Relaxed surfaces of Ta2V2C3 (R-3m)

Miller indices refer to the conventional cell with roughly a = 3.0 Å, c = 28.2 Å. A slab's termination, or an adsorbate's site, needn't be the most stable one. Unless it was free, the lattice is the bulk crystal's, which may come from another functional.

A (0001) slab (6 C, 4 Ta and 4 V atoms), relaxed in r2SCAN:
14
Lattice="3.0501 0 0 -1.5251 2.6415 0 0 0 31.9826" pbc="T T F"
V 0 0 7.479
C 0 1.761 8.429
Ta 1.525 0.88 9.808
C 0 0 11.156
Ta 0 1.761 12.499
C 1.525 0.88 13.833
V 0 0 14.865
V 0 1.761 17.117
C 1.525 0.88 18.15
Ta 0 0 19.484
C 0 1.761 20.827
Ta 1.525 0.88 22.175
C 0 0 23.554
V 0 1.761 24.504

A (0001) slab with C2Ta2V2 beyond the crystal's formula (5 C, 4 Ta and 4 V atoms), relaxed in r2SCAN:
13
Lattice="3.0501 0 0 -1.5251 2.6415 0 0 0 31.5452" pbc="T T F"
Ta 0 0 7.505
C 0 1.761 8.763
V 1.525 0.88 9.802
V 0 0 12.066
C 0 1.761 13.09
Ta 1.525 0.88 14.423
C 0 0 15.773
Ta 0 1.761 17.122
C 1.525 0.88 18.456
V 0 0 19.479
V 0 1.761 21.743
C 1.525 0.88 22.782
Ta 0 0 24.04

A (0001) slab with CTa2 beyond the crystal's formula (4 C, 4 Ta and 2 V atoms), relaxed in r2SCAN:
10
Lattice="3.0501 0 0 -1.5251 2.6415 0 0 0 27.2684" pbc="T T F"
Ta 0 0 7.625
C 0 1.761 8.812
Ta 1.525 0.88 10.141
C 0 0 11.513
V 0 1.761 12.544
V 1.525 0.88 14.724
C 0 0 15.755
Ta 0 1.761 17.127
C 1.525 0.88 18.456
Ta 0 0 19.643
